Relaxed surfaces of Te22Bi15 (Cm)

Miller indices refer to the conventional cell with roughly a = 53.5 Å, b = 4.4 Å, c = 29.1 Å, beta = 153.3°. A slab's termination, or an adsorbate's site, needn't be the most stable one. Unless it was free, the lattice is the bulk crystal's, which may come from another functional.

A (51-2) slab (75 Bi and 110 Te atoms), relaxed in r2SCAN+rVV10 with the first 49 atoms held:
185
Lattice="13.2656 0 0 -3.2523 28.7477 0 0 0 37.0792" pbc="T T F"
Te 7.465 9.646 15.98
Te 1.159 12.817 15.981
Bi 0.283 5.718 16.242
Te 9.019 27.684 16.303
Bi 7.641 20.832 16.374
Te 6.556 13.996 16.493
Bi -0.555 10.393 16.637
Te 0.638 17.159 16.567
Te 11.79 3.24 16.912
Bi 7.12 25.125 16.98
Te 6.057 18.322 17.09
Te 0.1 21.465 17.164
Bi -0.937 14.657 17.28
Te 11.123 7.621 17.456
Bi 9.807 0.655 17.584
Te 5.536 22.624 17.692
Te -0.438 25.754 17.769
Te 10.347 12.108 17.938
Bi -1.464 18.961 17.881
Bi 9.322 4.983 18.183
Te 4.145 8.607 18.208
Te 5.001 26.923 18.293
Te 2.316 1.309 18.375
Bi -2.006 23.25 18.484
Te 9.892 16.408 18.554
Bi 8.765 9.322 18.764
Te 7.731 2.491 18.89
Te 1.69 5.643 18.946
Bi -2.538 27.552 19.085
Bi 7.981 13.922 19.199
Te 9.334 20.68 19.161
Te 0.712 10.139 19.387
Te 7.238 6.778 19.503
Bi 3.648 11.115 19.532
Bi 0.214 3.081 19.701
Bi 7.407 18.152 19.821
Te 8.811 25.002 19.755
Te 6.726 11.266 20.033
Te 0.42 14.437 20.033
Bi -0.456 7.338 20.294
Te 11.533 0.557 20.356
Bi 6.903 22.453 20.427
Te 5.817 15.616 20.545
Te -0.1 18.779 20.619
Bi -1.293 12.014 20.69
Te 11.052 4.861 20.965
Bi 6.382 26.746 21.033
Te 5.319 19.942 21.142
Te -0.638 23.086 21.217
Te 2.953 5.299 6.973
Bi 5.086 7.017 7.804
Bi 1.597 2.678 8.465
Te 3.472 9.3 8.592
Te 0.046 0.132 8.824
Bi 1.273 7.204 8.783
Te 2.473 14.096 8.827
Bi 0.796 11.797 9.396
Te -0.504 4.483 9.457
Te 2.119 18.427 9.481
Te 12.018 8.894 9.571
Bi 7.952 26.126 9.772
Bi 0.59 16.01 9.973
Te 1.51 22.636 10.014
Bi 11.055 1.754 10.252
Te 5.597 5.701 10.337
Bi 9.936 6.157 10.319
Te 11.683 13.281 10.32
Te 6.427 23.785 10.339
Te 0.678 26.884 10.386
Bi 0.023 20.172 10.52
Te 6.043 28.094 10.787
Te 3.141 2.469 10.94
Bi 9.693 10.897 10.979
Te 10.979 17.547 11.03
Bi -0.594 24.349 11.04
Te 8.74 3.668 11.361
Te 2.283 6.897 11.526
Bi -1.52 28.491 11.451
Bi 5.315 8.231 11.647
Te 10.351 21.839 11.653
Te 8.378 8.18 11.798
Bi 9.064 15.153 11.77
Te 1.897 11.171 12.062
Te 9.706 26.094 12.207
Bi 0.933 4.203 12.295
Bi -0.01 8.732 12.329
Te 7.532 12.431 12.276
Bi 8.69 19.299 12.342
Te 1.502 15.585 12.759
Te 12.43 1.631 12.861
Bi 7.888 23.415 12.873
Te 6.944 16.746 12.956
Bi -0.207 13.088 13.216
Te 0.907 19.896 13.319
Te 11.858 6.009 13.432
Te 6.357 20.937 13.602
Bi -0.741 17.389 13.75
Bi 7.266 27.745 13.655
Te 11.083 10.539 13.83
Te 0.361 24.154 13.847
Bi 10.027 3.44 14.103
Te 4.927 7.087 14.312
Te 5.735 25.286 14.295
Te -0.181 28.454 14.348
Te 10.589 14.807 14.435
Bi -1.359 21.693 14.354
Bi 9.501 7.755 14.712
Te 8.452 0.912 14.847
Te 2.491 4.028 14.973
Bi 8.725 12.284 15.143
Te 10.026 19.062 15.051
Bi -1.765 25.957 15.065
Te 1.368 8.537 15.207
Te 7.963 5.229 15.461
Bi 4.158 9.6 15.505
Bi 1.048 1.458 15.68
Bi 8.129 16.538 15.815
Te 9.558 23.407 15.753
Bi -1.649 16.249 21.355
Te 10.41 9.192 21.504
Bi 8.938 2.269 21.597
Te 4.793 24.238 21.641
Te -1.185 27.391 21.849
Bi -2.157 20.574 21.92
Te 3.398 9.951 22.131
Te 9.708 13.687 22.146
Bi 8.551 6.509 22.189
Te 4.177 28.517 22.233
Te 1.524 2.946 22.523
Bi -2.712 24.888 22.506
Te 9.177 17.985 22.639
Te 6.903 4.079 22.815
Bi 8.2 10.846 22.952
Te 0.83 7.252 23.089
Bi -0.042 0.436 23.213
Te 8.61 22.285 23.247
Bi 7.296 15.556 23.306
Te 6.441 8.347 23.422
Bi 12.667 4.732 23.734
Te -0.122 11.71 23.723
Bi 2.873 12.222 23.83
Te 5.978 12.785 23.881
Bi 6.683 19.73 23.939
Te 8.035 26.587 23.871
Te -0.503 16.029 24.201
Te 4.97 17.235 24.305
Te 10.689 2.106 24.445
Bi 6.104 24.01 24.515
Bi 11.895 9.042 24.569
Te -1.04 20.351 24.741
Bi 11.04 13.662 24.94
Te 4.415 21.491 24.895
Bi 5.498 28.275 25.027
Te 10.126 6.415 25.115
Bi 10.661 17.94 25.371
Te -1.594 24.591 25.354
Te 3.809 25.753 25.443
Te 9.477 10.819 25.639
Bi 8.081 3.915 25.844
Te 2.814 10.183 25.925
Te 1.065 0.152 25.976
Bi 9.76 22.069 25.951
Te 6.51 1.299 26.151
Bi 7.365 8.071 26.166
Te 8.661 15.307 26.151
Bi 9.624 26.336 26.465
Te 0.441 4.409 26.655
Bi 6.756 12.938 26.693
Te 8.167 19.51 26.682
Te 5.903 5.64 26.783
Bi 5.762 17.018 27.136
Bi 11.796 1.987 27.163
Te -0.224 8.766 27.25
Te 5.27 10.106 27.161
Te 7.566 23.799 27.244
Te 4.389 14.437 27.467
Bi 11.671 6.211 27.663
Bi 5.244 21.192 27.71
Te 6.825 28.075 27.927
Te 3.674 18.746 28.137
Bi 4.65 25.323 28.257
Te 9.625 3.626 28.459
Te 3.109 22.912 28.707
Bi 7.699 0.752 28.796
Te 2.762 27.189 29.397

A (20-1) slab (30 Bi and 44 Te atoms), relaxed in r2SCAN+rVV10 with the first 46 atoms held:
74
Lattice="8.8529 0 0 -2.2132 13.0797 0 0 0 41.153" pbc="T T F"
Te 0 0.626 12.103
Te 4.426 0.626 12.103
Bi 0 11.56 13.253
Bi 4.426 11.56 13.253
Te 2.213 4.32 13.538
Te 6.64 4.32 13.538
Te 2.213 9.816 14.424
Te 6.64 9.816 14.424
Bi 0 2.563 14.724
Bi 4.426 2.563 14.724
Te 2.213 0.434 15.844
Te 6.64 0.434 15.844
Bi 2.213 11.423 17.021
Bi 6.64 11.423 17.021
Te 0 4.149 17.315
Te 4.426 4.149 17.315
Te 0 9.662 18.195
Te 4.426 9.662 18.195
Bi 2.213 2.387 18.483
Bi 6.64 2.387 18.483
Te 0 0.278 19.637
Te 4.426 0.278 19.637
Bi 0 11.269 20.782
Bi 4.426 11.269 20.782
Te 2.213 3.977 21.072
Te 6.64 3.977 21.072
Te 2.213 9.494 21.963
Te 6.64 9.494 21.963
Bi 0 2.222 22.253
Bi 4.426 2.222 22.253
Te 2.213 0.115 23.409
Te 6.64 0.115 23.409
Bi 2.213 11.07 24.529
Bi 6.64 11.07 24.529
Te 0 3.847 24.843
Te 4.426 3.847 24.843
Te 0 9.339 25.749
Te 4.426 9.339 25.749
Bi 2.213 2.09 25.996
Bi 6.64 2.09 25.996
Te 0 0.001 27.179
Te 4.426 0.001 27.179
Bi 0 10.953 28.326
Bi 4.426 10.953 28.326
Te 2.213 3.586 28.655
Te 6.64 3.586 28.655
Bi 0 2.674 7.484
Te 2.181 0.931 8.193
Te 6.67 0.93 8.193
Bi 2.215 11.741 9.588
Bi 6.637 12.209 9.577
Te 0 4.487 9.79
Te 4.427 4.6 9.842
Te -0.013 10.121 10.546
Te 4.439 10.119 10.545
Bi 2.366 2.818 10.881
Bi 6.487 2.818 10.88
Te 2.221 9.111 29.424
Te 6.631 9.135 29.408
Bi 0.035 1.767 29.821
Bi 4.399 1.785 29.829
Te 0.002 12.738 30.966
Te 4.424 12.802 31.006
Te 6.654 6.036 31.338
Te 2.222 5.925 31.524
Bi 2.172 10.502 32.032
Bi 6.69 10.525 32.026
Te 0.152 2.743 32.825
Te 4.302 2.798 32.806
Bi -0.095 5.825 33.258
Bi 4.535 5.968 33.26
Te -0.006 9.084 33.487
Te 4.437 9.134 33.493
Bi 6.622 1.347 33.621

A (71-1) slab (60 Bi and 88 Te atoms), relaxed in r2SCAN+rVV10 with the first 74 atoms held:
148
Lattice="17.1329 0 0 6.0377 28.8351 0 0 0 25.3778" pbc="T T F"
Te 16.54 7.082 10.433
Bi 7.895 10.922 10.358
Te 5.076 12.11 10.428
Bi 6.307 14.932 10.4
Bi 13.845 8.479 10.53
Te 10.87 9.651 10.465
Te 3.546 16.229 10.478
Bi 4.773 19.026 10.457
Te 19.132 20.322 10.524
Bi 20.359 23.109 10.506
Bi 18.777 27.168 10.534
Bi 11.221 2.458 10.592
Bi 9.646 6.581 10.6
Te 6.923 8.041 10.647
Te 15.171 11.213 10.626
Te 9.374 13.753 10.553
Te 7.799 17.809 10.588
Te 6.25 21.92 10.624
Te 17.574 24.408 10.562
Te 16.027 28.514 10.602
Te 14.275 1.278 10.734
Te 8.463 3.761 10.671
Te 12.615 5.422 10.655
Bi 12.405 12.559 10.679
Te 13.624 15.345 10.655
Bi 10.853 16.653 10.72
Te 12.065 19.439 10.689
Te 10.504 23.514 10.729
Te 21.829 26.012 10.664
Te 1.308 2.881 10.755
Bi 15.637 4.074 10.836
Bi 9.29 20.728 10.758
Bi 7.734 24.817 10.797
Te 8.975 27.611 10.789
Bi 0.166 0.054 10.866
Te 3.209 6.291 11.1
Bi 18.814 8.599 11.891
Bi 5.036 12.2 13.486
Bi 3.448 16.21 13.528
Te 13.681 8.36 13.562
Te 8.011 10.929 13.593
Te 19.35 13.388 13.556
Te 17.82 17.508 13.607
Bi 19.047 20.304 13.585
Bi 17.5 24.387 13.634
Te 7.13 0.957 13.73
Bi 8.362 3.736 13.721
Bi 6.787 7.859 13.728
Bi 10.985 9.757 13.658
Te 6.515 15.031 13.682
Te 4.94 19.087 13.716
Te 16.273 21.6 13.652
Te 14.715 25.686 13.69
Bi 15.918 28.446 13.662
Te 5.604 5.04 13.8
Te 9.756 6.7 13.783
Te 4.064 9.319 13.775
Te 12.312 12.491 13.754
Bi 9.546 13.838 13.807
Te 10.765 16.623 13.784
Bi 7.994 17.931 13.848
Te 9.205 20.717 13.817
Te 20.524 23.198 13.753
Te 18.97 27.29 13.792
Te 0.078 0.054 13.917
Te 11.416 2.556 13.862
Te 15.582 4.159 13.884
Bi 6.43 22.006 13.886
Te 7.645 24.792 13.857
Bi 22.008 26.095 13.925
Bi 14.44 1.332 13.994
Bi 12.778 5.352 13.965
Te 17.483 7.569 14.228
Bi 15.955 9.877 15.02
Te 2.204 5.793 6.929
Te 13.746 8.364 7.375
Te 8.018 10.899 7.436
Bi 16.863 7.371 7.504
Bi 10.848 9.586 7.477
Te 12.255 12.441 7.515
Te 6.525 14.997 7.48
Te 10.711 16.594 7.525
Te 4.954 19.084 7.535
Te 0.03 0.074 7.637
Te 11.365 2.548 7.646
Te 9.706 6.658 7.631
Bi 9.423 13.779 7.577
Bi 7.832 17.86 7.612
Te 9.152 20.686 7.562
Te 20.537 23.217 7.55
Te 7.592 24.757 7.602
Te 18.985 27.299 7.614
Bi 14.25 1.339 7.733
Te 15.501 4.173 7.659
Bi 12.557 5.423 7.652
Bi 15.543 11.432 7.726
Bi 13.987 15.503 7.746
Bi 6.341 21.95 7.656
Bi 21.83 25.958 7.678
Bi 1.579 2.794 7.815
Bi 12.482 19.609 7.781
Bi 10.928 23.689 7.822
Te 4.269 1.642 7.924
Te 18.139 9.986 7.878
Te 16.598 14.144 7.857
Te 15.059 18.231 7.882
Te 13.526 22.336 7.944
Bi 9.339 27.704 7.865
Te 11.962 26.415 7.979
Bi 4.281 7.137 8.563
Te 5.745 4.778 8.727
Te 16.399 14.572 16.394
Te 14.794 18.689 16.374
Te 13.255 22.786 16.417
Bi 19.096 13.439 16.488
Bi 17.392 17.361 16.51
Te 11.701 26.866 16.476
Bi 6.728 0.726 16.642
Te 4.202 2.192 16.631
Bi 7.973 11.042 16.586
Bi 15.851 21.42 16.551
Bi 14.312 25.506 16.597
Bi 5.368 4.888 16.742
Bi 3.78 9.006 16.712
Te 10.892 9.676 16.665
Te 5.17 12.196 16.719
Bi 6.465 15.07 16.67
Bi 4.896 19.132 16.684
Bi 20.476 23.174 16.749
Te 2.779 6.274 16.771
Bi 9.764 6.453 16.821
Te 9.367 13.784 16.754
Te 3.603 16.276 16.753
Te 7.8 17.875 16.784
Te 19.152 20.316 16.78
Te 6.228 21.936 16.822
Te 17.601 24.411 16.823
Bi 18.917 27.217 16.767
Te 14.269 1.242 16.94
Bi 11.46 2.446 16.867
Te 12.64 5.38 16.91
Te 6.902 8.026 16.871
Te 18.31 10.603 16.945
Te 21.811 25.985 16.864
Te 16.083 28.512 16.865
Te 8.56 3.779 16.968
Bi 13.196 11.28 17.279
Te 14.832 8.972 17.486

A (30-2) slab (30 Bi and 44 Te atoms), relaxed in r2SCAN+rVV10 with the first 31 atoms held:
74
Lattice="4.4264 0 0 0 48.6434 0 0 0 28.1406" pbc="T T F"
Bi 0 12.401 11.333
Te 2.213 10.301 11.355
Te 2.213 14.826 11.549
Bi 0 17.211 11.736
Te 2.213 19.348 11.672
Bi 2.213 28.144 12.329
Te 0 25.997 12.515
Te 0 30.431 12.521
Bi 2.213 32.897 12.565
Te 0 34.992 12.656
Bi 0 43.512 13.313
Te 2.213 41.396 13.384
Te 2.213 45.903 13.543
Te 2.213 1.771 13.709
Bi 0 48.299 13.733
Te 0 8.103 14.423
Bi 2.213 10.219 14.407
Te 0 12.613 14.572
Bi 2.213 15.007 14.803
Te 0 17.127 14.776
Te 2.213 23.427 15.432
Bi 0 25.538 15.534
Te 2.213 27.898 15.628
Te 2.213 32.275 15.67
Bi 0 30.198 15.811
Bi 2.213 41.331 16.423
Te 0 39.232 16.452
Te 0 35.413 16.553
Te 0 43.739 16.633
Bi 2.213 46.134 16.789
Te 0 48.237 16.789
Te 2.213 46.208 7.284
Te 2.213 2.063 7.486
Bi 0 48.425 7.477
Bi 0 4.785 8.094
Te 0 12.575 8.333
Te 0 21.335 8.282
Te 2.213 6.698 8.356
Bi 2.213 14.7 8.503
Te 0 16.989 8.481
Bi 2.213 19.317 8.737
Te 2.213 24.558 9.296
Te 2.213 28.426 9.371
Bi 0 30.595 9.481
Te 2.213 32.871 9.525
Bi 0 35.566 9.776
Te 2.213 37.483 10.056
Bi 2.213 45.78 10.226
Te 0 43.652 10.305
Te 0 48.198 10.437
Bi 2.213 2.025 10.586
Bi 0 23.238 10.617
Te 0 4.085 10.961
Te 2.213 5.786 17.173
Bi 0 7.848 17.552
Te 2.213 10.314 17.697
Te 2.213 14.86 17.831
Bi 0 12.742 17.899
Bi 2.213 34.466 18.141
Te 0 20.965 18.167
Bi 2.213 22.89 18.328
Bi 2.213 27.826 18.644
Te 0 25.591 18.676
Te 0 30.069 18.754
Bi 0 38.999 19.398
Bi 0 43.722 19.621
Te 2.213 41.362 19.674
Te 0 3.175 19.782
Te 2.213 45.843 19.81
Te 2.213 36.989 19.94
Bi 2.213 5.09 20.04
Te 0 7.807 20.647
Bi 2.213 10.097 20.656
Te 0 12.307 20.845

A (91-4) slab (60 Bi and 88 Te atoms), relaxed in r2SCAN+rVV10 with the first 82 atoms held:
148
Lattice="13.2656 0 0 -4.7293 32.9992 0 0 0 31.2124" pbc="T T F"
Te 0.598 6.997 11.741
Te 7.393 24.244 11.726
Te 6.037 8.259 11.962
Bi 11.264 13.361 12.122
Bi 4.453 30.566 12.066
Te 1.137 2.692 12.208
Te 6.573 3.944 12.435
Te 8.169 19.776 12.361
Bi 5.027 26.313 12.503
Bi 11.764 9.063 12.575
Te -3.054 31.37 12.687
Te 1.191 20.917 12.847
Te 8.836 15.396 12.909
Te 2.365 32.625 12.908
Bi 12.296 4.746 13.049
Bi 5.811 21.747 13.211
Te -2.534 27.016 13.185
Te 9.317 11.074 13.376
Te 2.863 28.285 13.391
Bi 12.839 0.44 13.517
Bi 0.694 23.673 13.515
Te -2.242 22.691 13.615
Bi 6.368 17.397 13.713
Te 9.848 6.756 13.851
Te 3.772 23.942 13.963
Bi 8.636 29.12 13.992
Bi 6.853 13.055 14.196
Te 10.371 2.42 14.337
Te -1.264 18.224 14.291
Bi 9.019 24.828 14.417
Te 4.284 19.461 14.552
Bi 7.418 8.76 14.661
Te -0.638 13.883 14.802
Te 6.199 31.129 14.797
Te 4.777 15.155 15.01
Bi 7.94 4.45 15.128
Bi 9.856 20.199 15.181
Te -0.14 9.563 15.271
Te 6.654 26.81 15.256
Te 5.299 10.825 15.492
Bi 8.444 0.132 15.597
Te 0.399 5.258 15.738
Bi 10.526 15.927 15.652
Te 7.43 22.343 15.891
Te 5.834 6.51 15.965
Bi 4.289 28.879 16.033
Bi 11.026 11.629 16.105
Te 0.936 0.936 16.217
Te 6.356 2.192 16.438
Te 8.098 17.962 16.44
Te 0.453 23.483 16.378
Bi 11.557 7.312 16.579
Bi 5.073 24.313 16.741
Te -3.272 29.582 16.715
Te 8.579 13.64 16.907
Te 2.125 30.851 16.922
Bi 12.1 3.006 17.048
Bi -0.044 26.239 17.045
Te -2.981 25.257 17.145
Bi 5.63 19.963 17.244
Te 9.109 9.322 17.381
Te 3.034 26.508 17.493
Bi 7.898 31.686 17.523
Bi 6.115 15.621 17.727
Te -2.003 20.79 17.821
Te 9.632 4.986 17.867
Bi 8.28 27.394 17.947
Te 3.546 22.028 18.082
Bi 6.68 11.326 18.191
Te 10.19 0.696 18.327
Te -1.376 16.449 18.333
Te 4.039 17.721 18.541
Bi 7.201 7.016 18.658
Bi 9.118 22.765 18.712
Te -0.879 12.129 18.802
Te 5.916 29.376 18.787
Te 4.56 13.391 19.022
Bi 7.705 2.699 19.127
Bi 9.787 18.493 19.182
Te -0.34 7.824 19.269
Te 6.692 24.909 19.421
Te 5.096 9.076 19.495
Te 0.52 13.034 7.575
Te 1.115 8.739 7.959
Bi -1.576 14.884 8.35
Te 1.512 4.457 8.353
Bi -0.843 10.741 8.735
Te 2.009 0.172 8.811
Te 9.032 17.196 8.894
Bi -0.445 6.514 9.029
Te 9.745 12.922 9.304
Te -2.221 28.88 9.294
Bi 0.048 2.198 9.503
Te 1.856 18.139 9.673
Te -1.602 20.221 9.685
Te 10.081 8.539 9.93
Bi 6.469 19.171 9.903
Te -1.618 24.589 9.86
Bi 1.451 20.854 9.956
Bi -4.181 30.917 9.998
Bi 7.508 15.043 10.305
Te 10.579 4.204 10.378
Te 4.665 21.423 10.436
Bi -3.688 26.648 10.508
Bi 9.968 22.453 10.846
Bi 7.747 10.44 10.912
Te -0.419 15.695 10.943
Te 6.347 32.858 10.894
Te 5.05 16.889 11.046
Bi 8.44 6.174 11.274
Bi 10.681 17.899 11.339
Te 6.914 28.58 11.395
Te 0.182 11.311 11.468
Te 5.633 12.616 11.582
Bi 8.975 1.91 11.773
Bi 9.987 14.181 19.456
Te 0.033 3.448 19.687
Bi -0.904 28.737 19.726
Te 5.537 4.75 19.792
Bi 3.466 31.236 19.788
Te 7.431 20.542 19.898
Te -0.333 25.945 19.87
Bi 10.526 9.92 19.956
Bi 11.217 5.659 20.341
Bi 4.072 26.705 20.282
Te -4.179 32.146 20.309
Te 6.082 0.435 20.38
Te 7.878 16.198 20.359
Te -3.651 27.853 20.622
Bi 4.78 22.411 20.737
Te 8.387 11.876 20.868
Bi 11.4 1.089 20.995
Te 2.04 28.959 21.015
Bi 5.158 18.151 21.244
Te 8.878 7.546 21.318
Bi 7.498 29.956 21.289
Te 2.749 24.451 21.473
Bi 5.658 13.889 21.724
Te 9.237 3.188 21.953
Te 3.257 20.218 21.975
Bi 6.145 9.586 22.196
Te 5.116 31.88 22.339
Te 3.698 15.921 22.431
Bi 6.556 5.387 22.519
Bi 7.299 1.238 22.948
Te 4.179 11.632 22.87
Te 4.586 7.358 23.287
Te 5.245 3.094 23.77

A (11 1 -5) slab (60 Bi and 88 Te atoms), relaxed in r2SCAN+rVV10 with the first 78 atoms held:
148
Lattice="13.2656 0 0 -5.4678 35.7401 0 0 0 30.2976" pbc="T T F"
Bi 7.705 5.392 11.745
Te -2.741 26.168 11.918
Bi 10.819 12.634 12.014
Te 5.177 34.808 12.031
Te 2.807 27.425 12.056
Te 0.198 6.253 12.283
Bi 5.376 21.015 12.334
Te 5.617 7.524 12.379
Bi 8.28 1.203 12.599
Te 8.371 14.713 12.613
Bi 8.379 28.222 12.609
Bi 11.362 8.395 12.905
Te -2.115 21.899 12.856
Te 3.3 23.185 12.937
Te 5.953 30.425 13.104
Te 0.719 1.97 13.208
Bi 5.941 16.787 13.221
Te 6.116 3.254 13.289
Te 8.894 10.446 13.525
Bi 9.049 24.017 13.499
Te -1.024 31.607 13.475
Te -1.617 17.646 13.749
Bi 11.888 4.143 13.804
Te 3.822 18.924 13.844
Bi 3.596 32.469 13.755
Bi -1.521 34.416 13.867
Bi 6.463 12.544 14.112
Te 6.621 26.12 14.082
Te -4.458 33.449 14.063
Te 1.557 34.728 14.287
Te 9.452 6.222 14.407
Bi 9.549 19.785 14.375
Te -1.078 13.408 14.639
Te 4.357 14.677 14.741
Bi 4.153 28.191 14.685
Bi 6.803 35.655 14.65
Bi 6.967 8.294 15.005
Te 7.102 21.865 14.974
Te -3.48 29.071 15.178
Te 9.907 1.97 15.29
Bi 10.08 15.536 15.273
Te 2.069 30.328 15.315
Te -0.541 9.155 15.542
Te 4.879 10.426 15.638
Bi 4.637 23.917 15.594
Bi 7.541 4.105 15.859
Te 7.632 17.615 15.873
Bi 7.641 31.124 15.869
Te -2.853 24.801 16.115
Bi 10.623 11.297 16.165
Te 2.562 26.088 16.197
Te 5.215 33.327 16.363
Te -0.02 4.873 16.468
Te 5.377 6.156 16.548
Bi 5.203 19.69 16.481
Te -1.763 34.51 16.735
Te 8.155 13.349 16.784
Bi 8.31 26.919 16.759
Te -2.356 20.549 17.009
Bi 2.857 35.371 17.014
Bi 3.208 1.578 17.127
Bi 11.15 7.045 17.064
Te 3.083 21.826 17.104
Te 0.272 0.611 17.323
Te 5.882 29.022 17.342
Bi 5.724 15.446 17.371
Te 6.286 1.891 17.546
Bi 8.81 22.687 17.635
Te 8.713 9.125 17.666
Bi 11.532 2.817 17.91
Te -1.817 16.311 17.899
Bi 3.414 31.093 17.944
Te 3.619 17.579 18.001
Te 6.363 24.768 18.233
Bi 6.228 11.196 18.264
Te -4.218 31.973 18.437
Bi 9.342 18.438 18.533
Te 1.33 33.23 18.575
Te -0.016 11.736 7.415
Bi -2.065 13.697 8.078
Te 0.646 7.567 8.343
Te 8.723 16.123 8.43
Te -1.849 23.336 8.828
Bi -1.32 9.613 8.9
Te 1.061 3.387 9.182
Te 9.266 11.861 9.266
Bi 6.144 18.307 9.281
Bi 9.229 25.196 9.484
Te -1.228 19.035 9.638
Bi 12.361 5.466 9.664
Te 4.158 20.353 9.777
Bi 7.142 14.145 9.975
Te 6.747 27.534 9.979
Te -3.814 34.937 10.147
Bi -3.149 21.15 10.175
Te 9.614 7.553 10.355
Te -0.818 14.722 10.548
Te 4.728 16.08 10.524
Te -0.278 28.638 10.491
Te -3.891 30.483 10.536
Bi 12.839 1.277 10.594
Bi -1 31.301 10.584
Bi 4.258 29.594 10.744
Te 7.45 23.281 10.759
Bi 10.352 17.002 10.888
Bi 7.379 9.601 11.112
Te 2.436 31.887 11.116
Te 10.148 3.346 11.289
Bi 7.77 32.896 11.337
Te -0.266 10.528 11.541
Bi 5.242 25.484 11.536
Te 5.247 11.839 11.563
Te 7.842 18.93 11.659
Te 9.244 4.944 18.66
Te -1.429 11.974 18.734
Te 4.072 13.293 18.748
Bi 3.672 26.732 18.88
Te 6.977 20.466 19.027
Bi 6.546 33.841 19.02
Bi 9.654 14.267 19.175
Te -3.57 27.743 19.192
Bi 6.76 6.897 19.379
Te 1.904 29.017 19.423
Bi 2.175 4.295 19.635
Te 9.892 0.43 19.728
Bi 4.265 22.577 19.7
Bi 7.649 29.704 19.689
Te -0.883 7.794 19.774
Te 4.616 9.081 19.774
Te 2.946 1.569 19.967
Te 7.449 16.239 19.964
Te 2.229 24.63 20.247
Bi 7.214 2.632 20.298
Bi 9.983 9.827 20.266
Te -0.49 3.44 20.578
Bi 4.725 18.399 20.61
Te 5.091 31.9 20.568
Te 5.257 4.775 20.832
Te 7.81 11.969 21.024
Bi 2.694 34.205 20.994
Bi 10.79 5.779 21.076
Te 2.765 20.455 21.12
Bi 5.124 14.235 21.381
Te 6.085 0.435 21.76
Te 8.39 7.736 21.846
Te 3.177 16.27 21.951
Bi 5.852 10.156 22.236
Te 3.821 12.084 22.886

A (80-5) slab (60 Bi and 88 Te atoms), relaxed in r2SCAN+rVV10 with the first 52 atoms held:
148
Lattice="8.8529 0 0 -2.2132 60.0086 0 0 0 26.0962" pbc="T T F"
Te 2.213 7.715 11.035
Te 6.64 7.715 11.035
Te 0 14.087 10.987
Te 4.426 14.087 10.987
Bi 0 5.618 11.312
Bi 4.426 5.618 11.312
Te 2.213 3.217 11.41
Te 6.64 3.217 11.41
Bi 2.213 40.523 11.422
Bi 6.64 40.523 11.422
Bi 0 0.815 11.468
Bi 4.426 0.815 11.468
Te 2.213 52.286 11.834
Te 6.64 52.286 11.834
Te 0 58.731 11.791
Te 4.426 58.731 11.791
Bi 0 50.195 11.995
Bi 4.426 50.195 11.995
Te 2.213 47.741 12.246
Te 6.64 47.741 12.246
Bi 0 45.449 12.329
Bi 4.426 45.449 12.329
Te 0 36.637 12.728
Te 4.426 36.637 12.728
Te 2.213 43.339 12.77
Te 6.64 43.339 12.77
Bi 2.213 34.523 13.048
Bi 6.64 34.523 13.048
Te 0 32.132 13.148
Te 4.426 32.132 13.148
Bi 2.213 29.699 13.223
Bi 6.64 29.699 13.223
Te 0 27.617 13.496
Te 4.426 27.617 13.496
Te 2.213 21.255 13.565
Te 6.64 21.255 13.565
Bi 0 19.157 13.826
Bi 4.426 19.157 13.826
Te 2.213 16.756 13.922
Te 6.64 16.756 13.922
Bi 0 14.375 14.018
Bi 4.426 14.375 14.018
Te 2.213 12.26 14.287
Te 6.64 12.26 14.287
Te 0 5.921 14.354
Te 4.426 5.921 14.354
Bi 2.213 3.834 14.605
Bi 6.64 3.834 14.605
Te 0 1.438 14.736
Te 4.426 1.438 14.736
Bi 0 59.031 14.816
Bi 4.426 59.031 14.816
Te 2.173 20.621 7.24
Te 6.68 20.621 7.24
Bi 0 22.502 7.396
Bi 4.427 17.957 7.521
Te 2.213 16.054 7.646
Te 6.639 16.055 7.646
Bi 0 18.397 7.589
Bi 2.214 7.866 8.103
Bi 6.639 7.869 8.103
Te 0.001 9.801 8.051
Te 4.426 9.801 8.051
Te 0 5.169 8.164
Te 4.427 5.169 8.164
Bi 2.213 2.984 8.43
Bi 6.64 2.974 8.423
Te -0.001 0.726 8.553
Te 4.428 0.726 8.553
Bi 2.197 52.534 8.907
Bi 6.656 52.534 8.907
Te 0 49.82 8.976
Te 4.427 49.805 9.012
Te 0 54.48 8.992
Te 4.427 54.457 8.974
Te 4.427 45.404 9.222
Te 2.218 38.313 9.295
Te 6.635 38.313 9.295
Bi 2.234 47.536 9.264
Bi 6.619 47.536 9.264
Te 0 45.342 9.393
Bi 0 36.322 9.833
Bi 4.426 36.32 9.833
Te 0 41.523 9.811
Te 4.426 41.577 9.84
Te 2.211 33.925 9.857
Te 6.642 33.925 9.857
Bi 0 31.646 10.047
Bi 4.427 31.645 10.046
Te 2.214 29.555 10.164
Te 6.639 29.555 10.164
Te 0 23.093 10.273
Te 4.426 23.16 10.364
Te 0 18.559 10.495
Te 4.427 18.586 10.511
Bi 2.355 21.116 10.531
Bi 6.498 21.116 10.531
Bi 2.192 16.137 10.668
Bi 6.661 16.138 10.67
Te 2.213 56.909 14.945
Te 6.64 56.909 14.945
Te 4.427 40.758 15.035
Te 0.001 40.806 15.087
Te 0.001 49.838 15.17
Te 4.427 49.86 15.287
Te 4.427 45.462 15.471
Te 2.247 53.179 15.517
Te 6.606 53.179 15.517
Bi 2.243 42.698 15.594
Bi 6.611 42.697 15.594
Bi 2.283 47.779 15.684
Bi 6.571 47.78 15.684
Te 0 45.398 15.934
Te 2.213 34.638 16.018
Te 6.64 34.638 16.018
Bi 0 32.44 16.183
Bi 4.426 32.44 16.184
Te 2.213 30.221 16.312
Te 6.64 30.221 16.312
Bi 0 27.497 16.433
Bi 4.427 27.498 16.432
Te 2.213 25.567 16.52
Te 6.64 25.567 16.52
Te 0 19.256 16.723
Te 4.427 19.227 16.765
Bi 2.225 16.992 16.887
Bi 6.626 16.995 16.888
Te 0 14.799 17.149
Bi 0 52.27 17.113
Bi 2.211 12.093 17.215
Bi 6.642 12.092 17.216
Te 4.427 14.794 17.171
Te 0 10.156 17.271
Te 4.426 10.161 17.266
Bi 4.427 52.49 17.283
Te 2.213 3.885 17.599
Te 6.64 3.886 17.609
Bi -0.011 1.736 17.703
Bi 4.438 1.736 17.703
Bi 2.18 57.023 17.914
Bi 6.673 57.023 17.914
Te 0 59.425 18.037
Te 4.427 59.432 18.03
Te 2.25 48.183 18.557
Te 6.605 48.184 18.556
Bi 0 46.398 18.738
Te 0 55.097 18.658
Te 4.426 55.16 18.767
